Relaxed structures from a DFT study of these cases:
- a 2-atom Ta cluster on graphene
- a single Ta adatom on graphene
- a 3-atom Ta cluster on graphene
- a 4-atom Ta cluster on graphene
- a 5-atom Ta cluster on graphene
- a 6-atom Ta cluster on graphene

They can include metastable forms and reference structures, such as a clean host or a free molecule. Learned potentials proposed many of the starting structures, and made any amorphous part.

A slab (C50Ta4, net moment 1 μB), relaxed in r2SCAN+rVV10:
54
Lattice="12.2745 0 0 6.1372 10.63 0 0 0 18.5" pbc="T T F"
C 8.588 2.11 1.714
C 7.351 2.821 1.704
C 9.835 2.83 1.716
C 7.355 4.261 1.712
C 9.837 4.258 1.707
C 8.588 4.973 1.711
C 8.594 0.696 1.912
C 6.123 2.122 1.892
C 11.057 2.119 1.914
C 6.123 4.962 1.913
C 11.057 4.971 1.894
C 8.598 6.39 1.915
C 6.131 0.707 2.021
C 11.052 0.695 1.98
C 4.895 2.835 1.965
C 12.275 2.832 2.032
C 4.899 4.252 1.976
C 12.279 4.256 2.022
C 6.133 6.38 2.029
C 11.055 6.391 1.968
C 7.365 7.09 2.029
C 9.826 7.095 1.979
C 13.504 10.628 2.03
C 15.967 10.621 1.98
C 2.455 0 2.106
C 4.904 0 2.089
C 1.228 0.707 2.093
C 3.679 0.708 2.086
C 1.232 2.123 2.095
C 3.68 2.128 2.058
C 2.45 2.834 2.094
C 14.728 4.253 2.095
C 3.678 4.961 2.067
C 13.505 4.964 2.089
C 13.505 6.38 2.087
C 15.956 6.38 2.093
C 4.905 7.087 2.095
C 12.275 7.089 2.059
C 14.729 7.088 2.105
C 4.912 8.504 2.099
C 7.369 8.507 2.096
C 9.823 8.506 2.069
C 12.277 8.508 2.095
C 14.73 8.504 2.093
C 6.138 9.209 2.099
C 8.593 9.213 2.094
C 11.047 9.215 2.096
C 13.501 9.208 2.095
C 15.958 9.21 2.068
C 6.139 10.626 2.069
Ta 7.856 4.821 3.95
Ta 7.852 2.247 3.967
Ta 10.089 3.536 3.972
Ta 8.615 3.505 6.11

A slab (C50Ta4, net moment 1.1 μB), relaxed in r2SCAN+rVV10:
54
Lattice="12.2745 0 0 6.1372 10.63 0 0 0 18.5" pbc="T T F"
C 4.91 4.286 1.905
C 3.671 4.977 1.923
C 6.149 4.977 1.92
C 6.145 6.393 1.919
C 15.95 6.393 1.925
C 4.91 7.097 1.916
C 7.369 7.09 1.949
C 4.91 8.503 1.938
C 1.221 0.694 2.001
C 8.598 0.694 2.019
C 11.047 0.707 1.983
C 3.665 2.134 1.986
C 6.155 2.134 2.008
C 8.604 2.126 2.023
C 11.047 2.122 2.015
C 13.49 2.126 2.01
C 2.432 2.844 1.954
C 7.388 2.845 1.972
C 9.824 2.835 2.022
C 12.269 2.835 2.017
C 7.38 4.263 1.957
C 9.824 4.252 2.009
C 12.27 4.252 2.008
C 14.714 4.262 1.953
C 8.602 4.966 1.982
C 11.047 4.959 2.012
C 13.493 4.966 1.983
C 8.596 6.378 1.98
C 11.047 6.372 2.019
C 13.499 6.378 1.988
C 9.821 7.08 2.016
C 12.274 7.081 2.022
C 14.726 7.09 1.959
C 7.362 8.505 1.958
C 9.82 8.49 2.04
C 14.733 8.505 1.972
C 6.137 9.21 1.951
C 8.584 9.212 2.007
C 13.51 9.212 2.024
C 15.957 9.21 1.959
C 6.134 10.625 1.97
C 8.568 10.61 2.047
C 15.96 10.625 1.98
C 4.909 2.857 2.102
C 12.274 8.49 2.05
C 11.047 9.182 2.061
C 11.047 10.606 2.105
C 13.526 10.61 2.068
C 3.674 0.705 2.197
C 6.144 0.705 2.214
Ta 3.469 2.241 4.176
Ta 6.303 2.246 4.201
Ta 4.877 4.297 4.194
Ta 4.893 0.185 4.294

A slab (C50Ta4, net moment 1.1 μB), relaxed in r2SCAN+rVV10:
54
Lattice="12.2745 0 0 6.1372 10.63 0 0 0 18.5" pbc="T T F"
C 3.685 6.364 1.718
C 4.92 7.078 1.718
C 14.712 7.082 1.71
C 4.923 8.517 1.71
C 14.714 8.507 1.72
C 15.962 9.227 1.721
C 9.818 0.013 1.91
C 3.679 4.949 1.916
C 6.149 6.375 1.915
C 13.492 6.369 1.905
C 6.15 9.217 1.905
C 13.492 9.221 1.91
C 0.005 0.001 2.025
C 7.359 0.011 1.976
C 8.585 0.719 1.976
C 11.046 0.713 2.027
C 4.908 4.247 2.028
C 14.722 4.242 1.978
C 13.497 4.948 1.973
C 6.142 4.96 2.028
C 7.377 7.088 1.978
C 12.271 7.083 2.026
C 7.378 8.503 1.973
C 12.271 8.507 2.027
C 2.457 0 2.087
C 4.908 0.001 2.089
C 1.232 0.71 2.09
C 3.682 0.709 2.103
C 6.137 0.711 2.064
C 1.226 2.124 2.093
C 3.682 2.124 2.09
C 6.137 2.128 2.095
C 8.59 2.127 2.064
C 11.046 2.131 2.091
C 2.454 2.833 2.064
C 4.909 2.831 2.092
C 7.364 2.836 2.095
C 9.82 2.836 2.089
C 12.274 2.833 2.093
C 12.274 4.25 2.061
C 7.369 4.251 2.092
C 9.82 4.252 2.103
C 8.594 4.96 2.09
C 11.046 4.959 2.088
C 8.595 6.378 2.065
C 11.044 6.374 2.09
C 9.822 7.087 2.094
C 9.822 8.504 2.094
C 8.595 9.212 2.062
C 11.044 9.216 2.091
Ta 4.418 6.521 3.961
Ta 14.46 7.798 3.974
Ta 16.703 9.093 3.974
Ta 15.93 7.842 6.115

A slab (C50Ta4), relaxed in PBEsol:
54
Lattice="12.294 0 0 6.147 10.6469 0 0 0 18.5294" pbc="T T F"
C 4.918 4.288 1.71
C 3.67 2.138 1.902
C 6.165 2.139 1.906
C 2.431 2.846 1.906
C 7.404 2.846 1.909
C 7.393 4.264 1.932
C 14.736 4.264 1.936
C 3.683 4.977 1.877
C 6.153 4.978 1.873
C 6.155 6.406 1.929
C 15.975 6.406 1.934
C 4.918 7.111 1.927
C 1.22 0.694 2
C 8.615 0.694 2.006
C 11.064 0.708 1.988
C 8.623 2.125 1.994
C 11.065 2.122 2.019
C 13.506 2.124 1.991
C 9.841 2.837 2.021
C 12.289 2.837 2.02
C 4.917 2.866 1.96
C 9.839 4.257 2.03
C 12.29 4.257 2.031
C 8.616 4.973 2.004
C 13.513 4.973 2.008
C 8.611 6.388 2.027
C 13.519 6.388 2.033
C 7.378 7.1 1.994
C 14.751 7.099 2.001
C 4.918 8.516 1.964
C 7.374 8.519 2.007
C 14.756 8.518 2.014
C 6.147 9.224 1.98
C 15.982 9.224 1.984
C 6.143 10.64 1.984
C 15.986 10.64 1.987
C 11.065 4.967 2.053
C 11.065 6.382 2.079
C 9.835 7.093 2.08
C 12.295 7.093 2.084
C 9.835 8.507 2.106
C 12.294 8.507 2.111
C 8.599 9.228 2.057
C 11.065 9.201 2.119
C 13.53 9.228 2.064
C 8.581 10.63 2.065
C 11.064 10.632 2.114
C 13.548 10.63 2.072
C 3.679 0.72 2.183
C 6.156 0.72 2.189
Ta 4.909 4.448 3.933
Ta 3.496 2.377 4.072
Ta 6.33 2.377 4.076
Ta 4.915 0.319 4.262

A slab (C50Ta4), relaxed in rev-vdW-DF2:
54
Lattice="12.3195 0 0 6.1598 10.669 0 0 0 18.5679" pbc="T T F"
C 4.927 4.294 1.798
C 2.439 2.853 1.949
C 7.417 2.852 1.944
C 7.407 4.273 1.949
C 14.767 4.274 1.945
C 3.687 4.99 1.897
C 6.167 4.988 1.905
C 6.167 6.418 1.93
C 16.007 6.418 1.922
C 4.928 7.124 1.919
C 1.225 0.697 2.015
C 8.632 0.696 2.007
C 11.088 0.71 1.986
C 3.679 2.143 1.979
C 6.177 2.143 1.972
C 8.64 2.13 2.004
C 11.088 2.127 2.015
C 13.536 2.131 2.009
C 9.861 2.843 2.017
C 12.315 2.843 2.019
C 4.928 2.87 2.028
C 9.859 4.266 2.02
C 12.316 4.266 2.019
C 8.634 4.983 1.997
C 11.087 4.978 2.033
C 13.541 4.983 1.992
C 8.628 6.401 2.012
C 13.546 6.401 2.004
C 7.394 7.115 1.983
C 14.78 7.115 1.974
C 4.928 8.533 1.951
C 7.39 8.537 1.997
C 14.786 8.537 1.989
C 6.161 9.243 1.975
C 13.558 9.247 2.045
C 16.015 9.243 1.969
C 6.157 10.663 1.985
C 16.019 10.663 1.98
C 11.087 6.396 2.051
C 9.855 7.107 2.056
C 12.319 7.108 2.051
C 9.856 8.524 2.089
C 12.319 8.525 2.083
C 8.617 9.248 2.054
C 11.087 9.219 2.109
C 8.601 10.653 2.081
C 13.574 10.652 2.071
C 3.687 0.716 2.219
C 6.17 0.716 2.21
C 11.088 10.652 2.154
Ta 4.946 4.418 4.06
Ta 3.516 2.35 4.186
Ta 6.363 2.345 4.179
Ta 4.934 0.281 4.344

A slab (C50Ta4, net moment 1.6 μB), relaxed in PBEsol:
54
Lattice="12.294 0 0 6.147 10.6469 0 0 0 18.5294" pbc="T T F"
C 3.693 6.371 1.658
C 4.93 7.085 1.658
C 14.736 7.094 1.658
C 4.93 8.53 1.656
C 14.736 8.522 1.655
C 15.987 9.244 1.654
C 9.83 0.01 1.905
C 3.683 4.959 1.909
C 6.157 6.388 1.909
C 13.518 6.379 1.909
C 6.158 9.228 1.907
C 13.518 9.236 1.906
C 0.003 0 2.037
C 7.372 0.014 1.978
C 8.596 0.721 1.977
C 11.063 0.712 2.037
C 14.743 4.248 1.981
C 4.916 4.256 2.038
C 6.15 4.969 2.038
C 13.519 4.955 1.982
C 7.391 7.101 1.98
C 12.293 7.095 2.039
C 7.391 8.515 1.98
C 12.293 8.52 2.038
C 2.46 0 2.106
C 4.917 0.001 2.105
C 1.233 0.709 2.11
C 3.688 0.71 2.121
C 6.147 0.713 2.075
C 1.227 2.127 2.113
C 3.687 2.128 2.106
C 6.146 2.132 2.111
C 8.603 2.131 2.075
C 11.062 2.132 2.11
C 2.456 2.837 2.078
C 4.915 2.836 2.109
C 7.374 2.842 2.111
C 9.834 2.84 2.105
C 12.293 2.836 2.113
C 7.38 4.259 2.109
C 9.835 4.259 2.121
C 12.294 4.256 2.078
C 8.607 4.969 2.106
C 11.064 4.968 2.107
C 8.609 6.39 2.077
C 11.063 6.385 2.111
C 9.838 7.098 2.112
C 9.839 8.517 2.112
C 8.609 9.226 2.077
C 11.063 9.231 2.11
Ta 4.432 6.519 3.867
Ta 14.485 7.813 3.862
Ta 16.728 9.107 3.862
Ta 15.979 7.818 6.021

A slab (C50Ta4, net moment 1.1 μB), relaxed in rev-vdW-DF2:
54
Lattice="12.3195 0 0 6.1598 10.669 0 0 0 18.5679" pbc="T T F"
C 3.699 6.387 1.74
C 4.938 7.103 1.74
C 14.768 7.108 1.734
C 4.939 8.546 1.734
C 14.769 8.539 1.736
C 16.02 9.261 1.735
C 9.852 0.012 1.92
C 3.692 4.967 1.93
C 6.172 6.399 1.93
C 13.543 6.392 1.92
C 6.173 9.25 1.918
C 13.543 9.255 1.922
C 0.004 0.001 2.033
C 7.387 0.012 1.981
C 8.615 0.722 1.98
C 11.087 0.716 2.035
C 4.927 4.263 2.039
C 14.775 4.258 1.986
C 6.164 4.977 2.039
C 13.546 4.966 1.982
C 7.404 7.115 1.985
C 12.316 7.11 2.033
C 7.405 8.534 1.981
C 12.316 8.538 2.035
C 2.466 0.001 2.09
C 4.927 0.001 2.091
C 1.236 0.712 2.093
C 3.696 0.711 2.105
C 6.159 0.714 2.066
C 1.231 2.132 2.096
C 3.695 2.132 2.093
C 6.159 2.136 2.097
C 8.621 2.136 2.066
C 11.086 2.138 2.094
C 2.462 2.843 2.068
C 4.926 2.841 2.095
C 7.39 2.847 2.097
C 9.855 2.847 2.091
C 12.319 2.843 2.096
C 7.396 4.267 2.096
C 9.856 4.268 2.105
C 12.319 4.265 2.065
C 8.625 4.979 2.093
C 11.086 4.978 2.09
C 8.627 6.402 2.068
C 11.085 6.398 2.093
C 9.858 7.113 2.096
C 9.858 8.535 2.096
C 8.627 9.246 2.065
C 11.085 9.25 2.093
Ta 4.437 6.557 4.009
Ta 14.526 7.838 4.008
Ta 16.761 9.133 4.008
Ta 16.007 7.865 6.17

A slab (C50Ta5, net moment 1 μB), relaxed in r2SCAN+rVV10:
55
Lattice="12.2745 0 0 6.1372 10.63 0 0 0 18.5" pbc="T T F"
C 6.16 0.691 1.943
C 4.919 2.84 1.937
C 9.826 -0.001 2.017
C 1.208 0.698 1.989
C 3.67 0.689 1.98
C 8.607 0.706 2.001
C 11.045 0.708 2.016
C 6.158 2.118 2.019
C 8.603 2.13 1.998
C 11.042 2.125 2.011
C 13.475 2.118 1.986
C 2.432 2.834 1.985
C 7.389 2.842 2.002
C 9.82 2.837 2.003
C 12.259 2.833 2.007
C 4.913 4.274 2.027
C 7.374 4.258 2.013
C 9.819 4.254 1.99
C 12.265 4.262 1.99
C 3.679 4.989 1.95
C 6.155 4.978 2.005
C 8.6 4.965 1.996
C 11.042 4.962 1.978
C 13.475 4.981 1.997
C 6.146 6.385 2
C 8.593 6.377 1.99
C 11.044 6.376 1.967
C 13.491 6.38 1.978
C 15.956 6.41 1.979
C 4.915 7.102 2.003
C 7.367 7.086 2.003
C 9.819 7.081 1.976
C 12.269 7.083 1.962
C 14.728 7.099 2.01
C 4.912 8.51 2.018
C 7.361 8.501 2.01
C 9.823 8.49 1.986
C 12.271 8.493 1.975
C 14.735 8.507 2.024
C 6.135 9.211 2.015
C 8.583 9.2 2.003
C 11.051 9.179 1.991
C 13.511 9.205 2.008
C 15.96 9.215 2.02
C 8.572 10.612 1.983
C 13.529 10.613 1.975
C 18.402 10.625 2.01
C 3.678 2.123 2.079
C 14.723 4.27 2.098
C 11.059 10.615 2.092
Ta 5.138 2.958 4.098
Ta 3.674 0.642 4.197
Ta 6.117 0.58 4.183
Ta 2.398 2.861 4.202
Ta 3.58 5 4.189

A slab (C50Ta5, net moment 0.4 μB), relaxed in r2SCAN+rVV10:
55
Lattice="12.2745 0 0 6.1372 10.63 0 0 0 18.5" pbc="T T F"
C 6.161 0.691 1.943
C 4.92 2.84 1.938
C 3.679 4.99 1.949
C 1.208 0.697 1.991
C 3.672 0.69 1.993
C 8.607 0.705 1.997
C 11.044 0.707 2.012
C 6.159 2.117 2.019
C 8.603 2.129 1.995
C 11.041 2.123 2.01
C 13.474 2.117 1.99
C 2.433 2.835 1.997
C 7.391 2.842 1.997
C 9.822 2.837 2.001
C 12.261 2.831 2.009
C 4.913 4.275 2.025
C 7.375 4.258 2.008
C 9.82 4.254 1.989
C 12.265 4.262 1.994
C 6.157 4.979 2
C 8.601 4.966 1.993
C 11.043 4.962 1.979
C 13.475 4.98 2.003
C 6.145 6.385 1.997
C 8.593 6.378 1.989
C 11.043 6.376 1.968
C 13.491 6.38 1.979
C 15.955 6.41 1.976
C 4.914 7.102 1.999
C 7.367 7.088 2.001
C 9.819 7.082 1.978
C 12.268 7.083 1.963
C 14.726 7.098 2.007
C 7.36 8.5 2.009
C 9.823 8.491 1.991
C 12.27 8.493 1.976
C 14.734 8.507 2.019
C 17.185 8.509 2.013
C 6.135 9.211 2.011
C 8.582 9.203 2.006
C 11.051 9.179 1.998
C 13.51 9.204 2.005
C 15.959 9.214 2.014
C 8.571 10.611 1.987
C 13.528 10.613 1.972
C 15.962 10.628 2.012
C 18.401 10.624 2.007
C 3.679 2.124 2.084
C 14.724 4.27 2.105
C 11.06 10.616 2.1
Ta 5.152 2.968 4.101
Ta 6.139 0.605 4.187
Ta 3.691 0.65 4.2
Ta 2.412 2.87 4.205
Ta 3.606 5.008 4.193

A slab (C50Ta5, net moment 3 μB), relaxed in r2SCAN+rVV10:
55
Lattice="12.2745 0 0 6.1372 10.63 0 0 0 18.5" pbc="T T F"
C 9.829 2.84 1.937
C 1.244 0.706 2
C 3.68 0.707 2.005
C 6.117 0.698 1.983
C 8.579 0.688 2
C 11.068 0.692 1.956
C 1.24 2.128 1.983
C 3.678 2.122 1.998
C 6.11 2.117 1.986
C 11.069 2.121 2.005
C 2.457 2.834 1.986
C 4.897 2.831 2
C 7.34 2.834 2.006
C 12.298 2.842 1.981
C 2.456 4.253 1.973
C 4.902 4.262 1.989
C 9.826 4.274 2.012
C 12.285 4.258 1.99
C 3.679 4.962 1.97
C 6.11 4.98 2.011
C 8.588 4.988 1.968
C 11.065 4.978 1.985
C 13.512 4.966 1.976
C 6.126 6.38 1.999
C 8.59 6.408 1.997
C 11.056 6.388 1.987
C 13.504 6.378 1.973
C 15.954 6.376 1.965
C 4.904 7.083 1.976
C 7.362 7.098 2.034
C 9.825 7.102 2.006
C 12.276 7.089 1.987
C 14.729 7.082 1.968
C 4.906 8.492 1.993
C 7.368 8.506 2.045
C 9.82 8.509 2.018
C 12.269 8.503 1.998
C 14.734 8.492 1.984
C 6.145 9.205 2.029
C 8.594 9.214 2.03
C 11.045 9.212 2.005
C 13.493 9.203 1.997
C 15.96 9.179 2.003
C 6.162 10.613 1.989
C 8.597 10.628 2.016
C 11.037 10.624 1.999
C 13.481 10.611 1.983
C 8.589 2.124 2.097
C 7.358 4.27 2.115
C 15.969 10.615 2.107
Ta 10.068 2.971 4.095
Ta 11.051 0.599 4.192
Ta 8.61 0.658 4.223
Ta 7.337 2.87 4.23
Ta 8.509 5.01 4.206

A slab (C50Ta5, net moment 1.3 μB), relaxed in r2SCAN+rVV10:
55
Lattice="12.2745 0 0 6.1372 10.63 0 0 0 18.5" pbc="T T F"
C 4.91 0.018 1.546
C 11.047 9.194 1.548
C 3.674 0.723 1.692
C 6.146 0.724 1.69
C 9.811 8.489 1.696
C 12.283 8.489 1.692
C 2.446 0.001 1.876
C 7.374 0.001 1.873
C 3.678 2.135 1.885
C 6.142 2.135 1.885
C 4.91 2.845 1.933
C 11.047 6.367 1.937
C 9.815 7.078 1.89
C 12.279 7.078 1.887
C 8.583 9.212 1.878
C 13.511 9.212 1.873
C 2.444 2.843 2.012
C 7.375 2.843 2.012
C 8.582 6.37 2.015
C 13.513 6.37 2.012
C 1.223 0.714 2.069
C 8.596 0.714 2.068
C 8.593 2.133 2.071
C 13.5 2.133 2.071
C 9.821 2.839 2.124
C 12.273 2.839 2.123
C 7.365 4.25 2.062
C 2.454 4.25 2.061
C 4.91 4.257 2.059
C 9.82 4.252 2.085
C 12.274 4.252 2.084
C 3.683 4.961 2.082
C 6.137 4.961 2.083
C 8.591 4.963 2.063
C 11.047 4.955 2.062
C 13.503 4.963 2.061
C 3.684 6.374 2.121
C 6.136 6.374 2.123
C 7.363 7.08 2.072
C 14.731 7.08 2.069
C 7.36 8.498 2.071
C 14.734 8.498 2.068
C 0.001 0.003 2.176
C 9.818 0.003 2.175
C 11.047 0.712 2.2
C 11.047 2.129 2.159
C 4.91 7.084 2.158
C 4.91 8.501 2.199
C 6.138 9.21 2.176
C 15.956 9.21 2.174
Ta 4.914 0.811 3.736
Ta 11.052 8.409 3.742
Ta 8.994 9.924 4.271
Ta 13.112 9.926 4.262
Ta 11.055 9.929 5.874

A slab (C50Ta5, net moment 2.2 μB), relaxed in PBEsol:
55
Lattice="12.294 0 0 6.147 10.6469 0 0 0 18.5294" pbc="T T F"
C 11.087 0.691 1.908
C 9.844 2.845 1.907
C 8.6 4.998 1.913
C 1.246 0.707 2
C 3.686 0.709 2.028
C 6.128 0.7 2.015
C 8.596 0.691 1.999
C 1.24 2.132 1.988
C 3.684 2.127 2.02
C 6.12 2.121 2.011
C 11.085 2.119 1.987
C 2.461 2.84 2.001
C 4.905 2.837 2.022
C 7.357 2.84 2.001
C 12.319 2.846 1.981
C 2.458 4.259 1.99
C 4.908 4.269 2.002
C 9.837 4.283 1.992
C 12.304 4.264 1.998
C 3.683 4.969 1.985
C 6.12 4.989 2.009
C 11.083 4.987 1.984
C 13.532 4.973 1.991
C 6.134 6.391 1.995
C 8.603 6.42 1.979
C 11.073 6.397 1.99
C 13.524 6.387 1.99
C 15.978 6.385 1.977
C 4.91 7.095 1.979
C 7.372 7.109 2.029
C 9.841 7.113 2.002
C 12.297 7.1 2.002
C 14.752 7.093 1.984
C 4.914 8.506 1.993
C 7.381 8.52 2.046
C 9.836 8.523 2.028
C 12.289 8.515 2.02
C 14.756 8.504 1.999
C 6.155 9.218 2.027
C 8.608 9.229 2.035
C 11.062 9.226 2.028
C 13.514 9.218 2.02
C 15.985 9.194 2.005
C 6.173 10.629 1.975
C 8.611 10.645 2.027
C 11.055 10.642 2.029
C 13.501 10.627 2.011
C 8.605 2.128 2.073
C 7.372 4.279 2.094
C 15.998 10.632 2.089
Ta 10.096 2.986 4.046
Ta 11.092 0.621 4.125
Ta 8.548 5.032 4.131
Ta 8.649 0.669 4.189
Ta 7.365 2.895 4.192

A slab (C50Ta5, net moment 2.2 μB), relaxed in rev-vdW-DF2:
55
Lattice="12.3195 0 0 6.1598 10.669 0 0 0 18.5679" pbc="T T F"
C 1.247 0.709 1.997
C 3.693 0.71 2.012
C 6.141 0.7 2.006
C 8.614 0.694 2.041
C 11.109 0.694 1.958
C 1.243 2.137 1.985
C 3.69 2.131 2.007
C 6.132 2.124 2.014
C 11.109 2.125 2.013
C 2.466 2.847 1.992
C 4.916 2.841 2.015
C 7.371 2.845 2.046
C 9.864 2.85 1.955
C 12.343 2.851 1.985
C 2.464 4.269 1.983
C 4.92 4.276 2.003
C 9.859 4.29 2.018
C 12.329 4.273 1.995
C 3.693 4.98 1.982
C 6.135 4.998 2.017
C 8.62 5.006 1.965
C 11.105 4.996 1.988
C 13.56 4.984 1.983
C 6.149 6.404 1.997
C 8.621 6.431 1.992
C 11.095 6.409 1.988
C 13.553 6.401 1.983
C 16.012 6.4 1.975
C 4.922 7.109 1.979
C 7.388 7.124 2.026
C 9.86 7.127 2
C 12.322 7.114 1.993
C 14.783 7.11 1.981
C 4.925 8.524 1.994
C 7.396 8.538 2.034
C 9.856 8.54 2.015
C 12.314 8.532 2.007
C 14.787 8.524 2
C 6.168 9.238 2.023
C 8.626 9.248 2.022
C 11.085 9.245 2.012
C 13.542 9.238 2.013
C 16.019 9.215 2.012
C 6.184 10.652 1.987
C 8.628 10.667 2.014
C 11.077 10.663 2.011
C 13.529 10.65 2.012
C 8.622 2.133 2.106
C 7.386 4.288 2.119
C 16.031 10.653 2.113
Ta 10.115 2.989 4.123
Ta 11.108 0.612 4.221
Ta 8.556 5.04 4.229
Ta 8.659 0.661 4.263
Ta 7.369 2.898 4.269

A slab (C50Ta5, net moment 1.2 μB), relaxed in PBEsol:
55
Lattice="12.294 0 0 6.147 10.6469 0 0 0 18.5294" pbc="T T F"
C 4.918 0.019 1.527
C 11.065 9.208 1.528
C 3.679 0.724 1.68
C 6.156 0.725 1.674
C 9.826 8.503 1.682
C 12.303 8.503 1.676
C 2.45 0.001 1.882
C 7.385 0.001 1.874
C 3.684 2.137 1.887
C 6.152 2.137 1.884
C 4.918 2.849 1.937
C 11.065 6.378 1.939
C 9.831 7.091 1.889
C 12.299 7.091 1.886
C 8.597 9.226 1.883
C 13.533 9.226 1.875
C 2.448 2.847 2.018
C 7.388 2.847 2.016
C 8.595 6.38 2.018
C 13.535 6.38 2.016
C 1.226 0.715 2.08
C 8.61 0.715 2.077
C 8.607 2.136 2.077
C 13.522 2.136 2.078
C 9.837 2.844 2.13
C 12.292 2.844 2.13
C 2.458 4.257 2.065
C 4.918 4.263 2.065
C 7.377 4.256 2.065
C 9.836 4.259 2.09
C 12.293 4.259 2.089
C 3.689 4.968 2.088
C 6.146 4.968 2.088
C 8.605 4.971 2.066
C 11.065 4.964 2.067
C 13.524 4.971 2.065
C 3.69 6.384 2.128
C 6.145 6.383 2.128
C 7.375 7.091 2.077
C 14.754 7.091 2.076
C 7.372 8.512 2.08
C 14.757 8.512 2.077
C 0.001 0.002 2.189
C 9.834 0.002 2.187
C 11.065 0.713 2.211
C 11.065 2.132 2.167
C 4.918 7.095 2.166
C 4.918 8.514 2.21
C 6.148 9.225 2.188
C 15.981 9.225 2.186
Ta 4.923 0.814 3.688
Ta 11.07 8.42 3.691
Ta 9.013 9.942 4.236
Ta 13.132 9.941 4.224
Ta 11.077 9.942 5.819

A slab (C50Ta5, net moment 1.2 μB), relaxed in rev-vdW-DF2:
55
Lattice="12.3195 0 0 6.1598 10.669 0 0 0 18.5679" pbc="T T F"
C 4.928 0.018 1.561
C 11.087 9.229 1.562
C 3.687 0.726 1.7
C 6.168 0.726 1.7
C 9.847 8.52 1.701
C 12.328 8.52 1.7
C 2.455 0.002 1.89
C 7.4 0.002 1.89
C 3.691 2.142 1.892
C 6.164 2.142 1.892
C 4.928 2.856 1.941
C 11.088 6.391 1.942
C 9.851 7.104 1.893
C 12.324 7.104 1.893
C 8.615 9.245 1.89
C 13.56 9.245 1.89
C 2.453 2.853 2.021
C 7.403 2.853 2.021
C 8.613 6.394 2.021
C 13.562 6.394 2.021
C 1.228 0.717 2.073
C 8.628 0.717 2.073
C 8.625 2.14 2.077
C 13.55 2.14 2.078
C 9.857 2.85 2.13
C 12.318 2.85 2.13
C 2.463 4.266 2.07
C 4.928 4.272 2.069
C 7.393 4.266 2.07
C 9.856 4.268 2.093
C 12.319 4.268 2.093
C 3.696 4.979 2.092
C 6.159 4.979 2.092
C 8.623 4.981 2.07
C 11.088 4.975 2.069
C 13.552 4.981 2.07
C 3.697 6.397 2.129
C 6.158 6.397 2.129
C 7.39 7.106 2.078
C 14.785 7.106 2.077
C 7.387 8.53 2.073
C 14.788 8.53 2.073
C 0.001 0.003 2.177
C 9.855 0.003 2.177
C 11.088 0.714 2.201
C 11.088 2.137 2.164
C 4.928 7.109 2.164
C 4.928 8.532 2.201
C 6.161 9.244 2.177
C 16.014 9.244 2.177
Ta 4.929 0.813 3.75
Ta 11.088 8.437 3.752
Ta 9.028 9.96 4.303
Ta 13.149 9.96 4.302
Ta 11.088 9.961 5.9

A slab (C50Ta6, net moment 1 μB), relaxed in r2SCAN+rVV10:
56
Lattice="12.2745 0 0 6.1372 10.63 0 0 0 18.5" pbc="T T F"
C 3.686 4.978 1.75
C 3.67 0.691 1.764
C 3.679 2.109 1.75
C 2.429 2.823 1.79
C 4.926 2.841 1.783
C 14.713 4.246 1.782
C 4.935 4.265 1.79
C 3.694 6.396 1.763
C 1.205 0.697 1.918
C 13.474 2.111 1.879
C 6.164 4.977 1.879
C 6.159 6.391 1.917
C 4.924 7.104 1.881
C 8.577 10.613 1.881
C 6.148 2.131 2.02
C 12.254 2.826 1.991
C 7.384 4.261 1.991
C 13.491 4.956 2.019
C 7.379 7.092 2.01
C 14.734 7.096 2.028
C 4.915 8.515 1.992
C 7.37 8.505 2.003
C 6.133 9.211 2.003
C 8.588 9.202 1.992
C 11.042 10.622 2.029
C 18.398 10.624 2.01
C 9.817 0.002 2.103
C 6.139 0.697 2.084
C 8.596 0.71 2.143
C 11.041 0.707 2.057
C 8.596 2.133 2.115
C 11.037 2.12 2.056
C 7.378 2.845 2.055
C 9.815 2.833 2.098
C 12.261 4.242 2.055
C 9.823 4.253 2.098
C 8.601 4.966 2.056
C 11.043 4.953 2.115
C 8.598 6.379 2.057
C 11.044 6.376 2.143
C 13.501 6.39 2.083
C 9.823 7.084 2.103
C 9.819 8.493 2.061
C 14.734 8.523 2.102
C 11.041 9.195 2.103
C 15.957 9.223 2.061
C 12.259 7.096 2.156
C 12.264 8.501 2.164
C 13.512 9.216 2.164
C 13.518 10.621 2.157
Ta 3.161 1.346 3.881
Ta 4.203 5.742 3.881
Ta 5.064 2.994 4.017
Ta 14.574 4.094 4.017
Ta 5.503 0.496 4.293
Ta 14.136 6.592 4.292

A slab (C50Ta6), relaxed in r2SCAN+rVV10:
56
Lattice="12.2745 0 0 6.1372 10.63 0 0 0 18.5" pbc="T T F"
C 11.047 4.936 1.517
C 11.046 6.403 1.518
C 9.812 4.243 1.696
C 12.283 4.238 1.677
C 8.566 4.96 1.696
C 13.528 4.952 1.688
C 8.566 6.386 1.698
C 13.529 6.379 1.686
C 9.811 7.1 1.684
C 12.283 7.096 1.69
C 8.583 2.117 2.046
C 11.046 2.134 2.05
C 9.814 2.833 1.954
C 12.281 2.833 1.959
C 2.458 4.244 1.994
C 7.354 4.243 1.987
C 7.361 7.094 2
C 14.739 7.096 1.982
C 9.813 8.505 1.963
C 12.28 8.506 1.951
C 13.511 9.222 2.042
C 1.23 0.712 2.134
C 8.591 0.714 2.118
C 1.238 2.119 2.059
C 6.135 2.12 2.147
C 2.456 2.824 2.073
C 7.362 2.827 2.063
C 3.685 4.959 2.1
C 6.132 4.959 2.101
C 3.687 6.38 2.098
C 6.134 6.38 2.103
C 7.364 8.514 2.078
C 14.732 8.512 2.059
C 8.582 9.22 2.063
C 11.048 9.205 2.05
C 15.96 9.218 2.145
C 8.59 10.627 2.135
C 13.503 10.625 2.117
C 9.823 0.005 2.152
C 12.273 0.006 2.161
C 3.684 0.703 2.162
C 6.134 0.703 2.152
C 11.047 0.71 2.158
C 3.682 2.119 2.154
C 4.909 2.829 2.158
C 4.907 4.249 2.154
C 4.912 7.09 2.154
C 17.185 8.51 2.158
C 6.138 9.22 2.155
C 11.047 10.628 2.159
Ta 11.072 4.306 3.802
Ta 11.036 7.028 3.805
Ta 8.695 5.607 3.901
Ta 13.415 5.728 3.889
Ta 9.879 5.679 6.01
Ta 12.241 5.651 6.004
